Relaxed surfaces of Na7Au9S8 (C2)

Miller indices refer to the conventional cell with roughly a = 10.2 Å, b = 14.3 Å, c = 9.1 Å, beta = 126.4°. A slab's termination, or an adsorbate's site, needn't be the most stable one. Unless it was free, the lattice is the bulk crystal's, which may come from another functional.

A (11-1) slab (18 Au, 14 Na and 16 S atoms), relaxed in PBEsol with the first 18 atoms held:
48
Lattice="8.7121 0 0 2.7044 8.3194 0 0 0 28.9668" pbc="T T F"
S 5.103 4.812 12.201
Au 2.806 4.927 12.222
Au 5.782 7.011 12.243
S 3.896 0.832 12.522
S 8.119 0.795 12.583
S 9.235 4.826 12.557
Na 1.652 2.264 13.439
Na 8.748 7.453 13.436
Au 3.107 7.748 14.155
Na 6.008 4.512 14.812
Na 3.3 0.078 15.217
Na 10.364 5.152 15.203
S 4.025 6.495 15.865
S 2.781 2.649 16.12
S 7.99 6.354 16.096
S 6.913 2.326 16.271
Au 6.183 0.148 16.371
Au 9.21 2.397 16.363
Na 4.356 1.492 7.925
Na 8.566 4.607 7.928
Na 8.329 0.608 8.16
S 6.699 2.726 8.442
S 1.927 2.514 8.685
S 8.294 7.22 8.704
S 3.72 6.742 8.945
Au 2.884 4.595 8.996
Au 6.019 6.916 8.992
Au 5.795 3.932 10.184
Au 2.83 1.577 10.601
Au 8.825 6.062 10.637
Na 5.955 0.924 10.673
Na 8.639 2.889 10.679
Au 2.996 7.805 10.88
Au 3.219 7.676 17.677
Au 8.943 5.284 17.931
Na 3.3 4.679 17.997
Au 3.466 1.546 18.053
Au 6.094 3.518 18.051
Na 6.067 6.76 18.13
Au 0.786 2.232 19.692
S 0.024 0.063 19.799
Au 6.463 0.433 19.764
S 9.997 4.491 19.848
S 4.16 0.428 19.964
S 5.515 4.666 20.039
Au 7.169 3.087 20.543
Na 7.903 6.134 20.735
Na 3.593 2.935 20.874

A (10-1) slab (27 Au, 21 Na and 24 S atoms), relaxed in PBEsol:
72
Lattice="8.7121 0 0 0 14.1988 0 0 0 27.9933" pbc="T T F"
S 4.924 0.103 7.508
S 0.386 13.572 7.531
Au 2.652 13.976 7.727
Na 5.777 11.761 7.758
Na 5.599 2.656 7.996
Au 2.067 2.411 8.441
Au 8.405 1.259 8.666
Au 8.583 11.81 8.893
S 4.153 10.385 9.419
S 7.931 3.346 9.584
S 3.675 3.681 9.637
Na 1.798 9.231 9.568
Au 5.719 0.049 9.684
Na 1.297 5.16 9.8
S 7.932 9.832 9.877
Na 5.529 8.237 10.293
Au 3.214 12.288 10.323
Au 3.17 1.705 10.847
Na 6.098 11.505 11.206
Na 5.96 2.66 11.378
Au 0.299 3.055 11.63
Au 0.117 14.121 11.569
S 2.858 7.245 11.713
S 2.408 13.922 11.737
S 6.541 14.161 11.87
Au 0.578 7.038 12.043
Au 0.119 10.171 11.981
S 6.999 6.758 12.069
Na 3.3 4.56 12.341
Na 3.265 10.046 12.341
Au 6.284 8.664 13.185
Au 6.268 4.988 13.339
S 1.314 3.122 13.718
Na 3.303 0.987 13.997
Na 7.659 1.578 13.997
Au 3.303 7.263 13.997
S 1.124 10.684 14.01
S 5.482 10.684 13.983
Na 7.659 12.439 13.997
S 5.293 3.122 14.275
Au 0.338 4.988 14.654
Au 0.322 8.664 14.808
Na 3.307 4.56 15.653
Na 3.342 10.046 15.652
S 8.32 6.758 15.924
Au 6.029 7.038 15.95
Au 6.488 10.171 16.012
S 0.066 14.161 16.123
S 3.748 7.245 16.28
S 4.199 13.922 16.257
Au 6.308 3.055 16.363
Au 6.49 14.121 16.424
Na 0.646 2.66 16.615
Na 0.509 11.505 16.788
Au 3.437 1.705 17.146
Na 1.077 8.237 17.7
Au 3.393 12.288 17.67
S 7.387 9.832 18.116
Na 5.31 5.16 18.193
Au 0.888 0.049 18.309
S 7.387 3.346 18.409
S 2.932 3.681 18.356
Na 4.809 9.231 18.426
S 2.453 10.385 18.575
Au 6.736 11.81 19.101
Au 6.913 1.259 19.328
Au 4.54 2.411 19.552
Na 1.008 2.656 19.998
Na 0.829 11.761 20.236
Au 3.955 13.976 20.266
S 1.683 0.103 20.485
S 6.22 13.572 20.463
